Relaxed structures from a DFT study of interstitial H in a stack of monoclinic ZrO2(010) between TiN(001) electrodes with 5.5 more O per nm²

They can include metastable forms and reference structures, such as a clean host or a free molecule. Learned potentials proposed many of the starting structures, and made any amorphous part.

A periodic cell (HN60O124Ti60Zr56), relaxed in r2SCAN:
301
Lattice="10.6607 0 0 3.6445 10.1684 0 0.5174 -0.2549 30.6042" pbc="T T T"
Ti 5.848 7.704 -0.001
N 11.261 2.252 0.121
N 11.967 6.402 0.143
Ti 9.883 6.657 0.064
N 6.132 9.843 0.117
N 8.944 0.417 0.202
N 4.848 1.315 0.154
N 7.224 3.035 0.165
N 3.063 3.891 0.201
N 5.42 5.624 0.203
N 7.847 7.241 0.238
N 3.692 8.135 0.206
N 10.237 8.942 0.23
N 9.58 4.695 0.254
Ti 11.335 2.15 2.14
N 0.373 0.082 2.231
Ti 8.986 0.494 2.202
N 6.894 0.919 2.203
Ti 4.809 1.344 2.188
N 2.745 1.761 2.2
N 9.273 2.588 2.203
Ti 7.216 3.017 2.223
N 5.13 3.467 2.176
Ti 3.049 3.828 2.229
N 11.667 4.288 2.175
N 7.51 5.14 2.229
N 3.379 6.022 2.191
N 9.912 6.82 2.217
N 5.771 7.717 2.21
Ti 3.699 8.189 2.216
N 12.292 8.536 2.201
N 8.159 9.386 2.172
Ti 6.072 9.882 2.188
Ti 9.593 4.669 2.26
Ti 5.433 5.583 2.265
Ti 11.983 6.418 2.253
Ti 7.848 7.254 2.276
Ti 10.237 8.977 2.268
N 4.82 1.337 4.321
Ti 2.75 1.754 4.333
N 11.351 2.182 4.324
Ti 9.288 2.592 4.344
N 7.213 3.029 4.329
Ti 5.13 3.445 4.333
N 3.066 3.877 4.332
Ti 11.675 4.272 4.307
Ti 7.521 5.132 4.349
N 5.45 5.582 4.334
Ti 3.374 6.002 4.309
N 11.978 6.411 4.337
Ti 9.912 6.826 4.344
N 3.693 8.133 4.34
N 10.221 8.962 4.347
Ti 8.152 9.406 4.294
N 6.079 9.825 4.322
Ti 0.362 0.096 4.377
N 8.961 0.497 4.353
Ti 6.898 0.92 4.35
N 9.599 4.707 4.351
N 7.839 7.268 4.35
Ti 5.761 7.719 4.363
Ti 12.296 8.553 4.366
Ti 4.814 1.306 6.447
Ti 7.241 3.017 6.428
Ti 9.613 4.67 6.443
Ti 5.426 5.585 6.416
Ti 11.999 6.388 6.43
Ti 7.851 7.296 6.431
Ti 3.678 8.114 6.444
Ti 10.198 8.989 6.44
N 0.348 0.078 6.512
Ti 8.96 0.538 6.472
N 6.894 0.92 6.492
N 2.762 1.759 6.458
Ti 11.355 2.2 6.497
N 9.292 2.599 6.492
N 5.149 3.455 6.457
Ti 3.051 3.875 6.45
N 11.673 4.293 6.502
N 7.527 5.149 6.465
N 3.38 6.005 6.479
N 9.907 6.829 6.489
N 5.755 7.711 6.488
N 12.281 8.556 6.503
N 8.145 9.392 6.455
Ti 6.085 9.851 6.461
N 4.861 1.384 8.428
N 3.128 3.848 8.446
N 5.466 5.566 8.426
N 11.969 6.47 8.423
N 5.982 9.81 8.444
N 11.406 2.158 8.483
N 7.229 3.033 8.519
N 9.578 4.685 8.467
N 7.876 7.279 8.487
Ti 5.718 7.736 8.528
N 10.19 8.958 8.475
N 8.933 0.555 8.611
Ti 5.157 3.482 8.582
Ti 9.925 6.75 8.647
N 3.682 8.105 8.593
Ti 0.33 0.143 8.748
Ti 6.896 0.962 8.692
Ti 7.478 5.144 8.693
Ti 12.259 8.496 8.676
Ti 3.351 5.996 8.941
Ti 2.887 1.641 9.028
Ti 11.752 4.261 8.961
Ti 8.268 9.252 9.034
Ti 9.321 2.695 9.054
O 3.673 0.364 10.303
O 2.078 5.16 10.342
O 5.1 3.391 10.536
O 10.664 3.557 10.476
O 7.483 5.137 10.531
O 10.146 6.264 10.51
H 7.083 7.334 10.524
O 6.275 7.883 10.522
O 10.745 0.528 10.643
O 6.789 0.824 10.615
O 4.306 6.095 10.62
O 12.01 8.592 10.576
O 2.481 2.509 10.69
O 8.908 8.622 10.76
O 8.542 2.544 10.943
Zr 8.775 0.284 11.5
Zr 3.522 4.388 11.551
Zr 9.134 4.657 11.557
Zr 6.413 2.519 11.873
Zr 11.536 2.166 11.967
Zr 10.577 7.618 11.972
Zr 7.862 9.823 12.022
Zr 5.169 7.184 12.189
O 4.902 1.321 12.848
O 9.058 6.304 12.823
O 10.046 1.108 12.99
O 3.62 6.063 12.964
O 12.037 8.891 13.049
O 2.167 0.958 13.115
O 2.253 3.576 13.075
O 10.333 3.645 13.104
O 4.976 3.716 13.13
O 7.66 3.728 13.102
O 6.717 8.597 13.145
O 7.473 1.129 13.157
O 4.123 8.595 13.154
O 11.606 6.345 13.319
O 9.389 8.835 13.255
O 6.352 6.175 13.415
Zr 13.267 7.419 14.108
Zr 3.576 2.309 14.165
Zr 8.921 2.35 14.186
Zr 8.021 7.315 14.238
Zr 6.213 4.539 14.642
Zr 11.561 4.645 14.587
Zr 5.337 9.636 14.582
Zr 10.734 9.725 14.643
O 3.436 0.574 15.282
O 8.722 0.664 15.405
O 2.509 5.73 15.383
O 7.885 5.664 15.408
O 2.133 3.207 15.685
O 4.777 3.201 15.677
O 7.46 3.175 15.735
O 10.144 3.252 15.67
O 3.89 8.309 15.679
O 6.554 8.296 15.734
O 9.241 8.291 15.724
O 11.895 8.329 15.701
O 0.772 0.639 15.978
O 6.064 0.646 16.008
O 5.235 5.685 16.049
O 10.557 5.721 16.02
Zr 3.532 4.62 16.762
Zr 8.897 4.592 16.812
Zr 8.014 9.683 16.776
Zr 13.366 9.693 16.774
Zr 6.174 2.315 17.238
Zr 11.525 2.323 17.207
Zr 5.309 7.398 17.224
Zr 10.649 7.409 17.223
O 4.452 1.235 17.922
O 9.815 1.245 17.931
O 3.598 6.323 17.932
O 8.948 6.316 17.947
O 2.284 3.705 18.255
O 4.952 3.707 18.335
O 7.621 3.701 18.288
O 10.294 3.71 18.329
O 4.1 8.801 18.335
O 6.764 8.785 18.269
O 9.428 8.8 18.343
O 12.097 8.79 18.254
O 1.799 1.23 18.655
O 7.123 1.229 18.673
O 6.263 6.319 18.684
O 11.597 6.323 18.682
Zr 3.513 2.319 19.384
Zr 8.855 2.309 19.39
Zr 7.99 7.4 19.395
Zr 13.324 7.407 19.39
Zr 6.226 4.599 19.836
Zr 11.556 4.605 19.829
Zr 5.373 9.685 19.832
Zr 10.7 9.68 19.834
O 3.46 0.591 20.526
O 8.787 0.592 20.53
O 2.628 5.673 20.526
O 7.955 5.671 20.533
O 2.124 3.21 20.936
O 4.788 3.203 20.876
O 10.112 3.21 20.869
O 3.939 8.288 20.878
O 6.597 8.289 20.942
O 9.266 8.285 20.881
O 11.931 8.289 20.933
O 7.456 3.211 20.968
O 0.774 0.605 21.267
O 6.129 0.586 21.293
O 5.297 5.668 21.308
O 10.617 5.671 21.299
Zr 3.567 4.592 22.001
Zr 8.894 4.59 22.015
Zr 8.034 9.674 21.999
Zr 13.377 9.684 21.993
Zr 6.183 2.323 22.441
Zr 11.506 2.337 22.431
Zr 10.657 7.398 22.43
Zr 5.337 7.391 22.453
O 4.479 1.217 23.142
O 8.93 6.32 23.149
O 9.796 1.226 23.183
O 3.61 6.307 23.152
O 2.299 3.72 23.491
O 7.649 3.709 23.546
O 10.304 3.72 23.535
O 4.084 8.775 23.526
O 6.758 8.768 23.485
O 9.423 8.781 23.536
O 12.087 8.793 23.467
O 4.974 3.699 23.557
O 1.816 1.231 23.809
O 7.149 1.263 23.883
O 6.259 6.297 23.932
O 11.621 6.312 23.881
Zr 3.516 2.305 24.584
Zr 8.886 2.329 24.644
Zr 7.966 7.366 24.613
Zr 13.299 7.373 24.592
Zr 5.308 9.726 25.019
Zr 10.671 9.712 24.977
Zr 6.27 4.563 25.106
Zr 11.595 4.621 25.082
O 3.332 0.612 25.736
O 7.916 5.717 25.835
O 8.638 0.698 25.879
O 2.612 5.685 25.879
O 4.827 3.131 26.085
O 2.185 3.171 26.138
O 10.212 3.276 26.055
O 3.837 8.303 26.053
O 9.195 8.287 26.093
O 11.882 8.384 26.091
O 6.486 8.341 26.189
O 5.875 0.539 26.341
O 11.244 0.672 26.314
O 7.522 3.238 26.309
O 10.564 5.838 26.409
O 5.191 5.606 26.466
Zr 7.892 9.656 27.215
Zr 13.31 9.678 27.245
Zr 3.608 4.421 27.282
Zr 9.077 4.67 27.277
Zr 5.113 7.338 27.524
Zr 6.215 2.114 27.559
Zr 11.563 2.254 27.639
Zr 10.581 7.646 27.598
O 4.432 1.141 28.38
O 4.199 8.923 28.473
O 10.033 3.314 28.583
O 2.065 3.787 28.636
O 12.26 8.383 28.639
O 2.088 0.804 28.669
O 7.443 0.96 28.689
O 10.213 0.981 28.7
O 5.29 3.516 28.711
O 3.902 5.992 28.672
O 9.145 8.792 28.674
O 7.775 4.833 28.776
O 10.144 6.165 28.823
O 6.578 7.609 28.793
Ti 0.763 -0.11 29.966
Ti 3.361 1.235 30.056
Ti 9.805 2.402 30.262
Ti 7.4 0.764 30.486
Ti 12.304 4.012 30.53
Ti 7.969 4.886 30.536
Ti 12.684 8.3 30.545
Ti 5.528 3.332 30.579
Ti 3.897 5.892 30.582
Ti 8.817 9.023 30.599
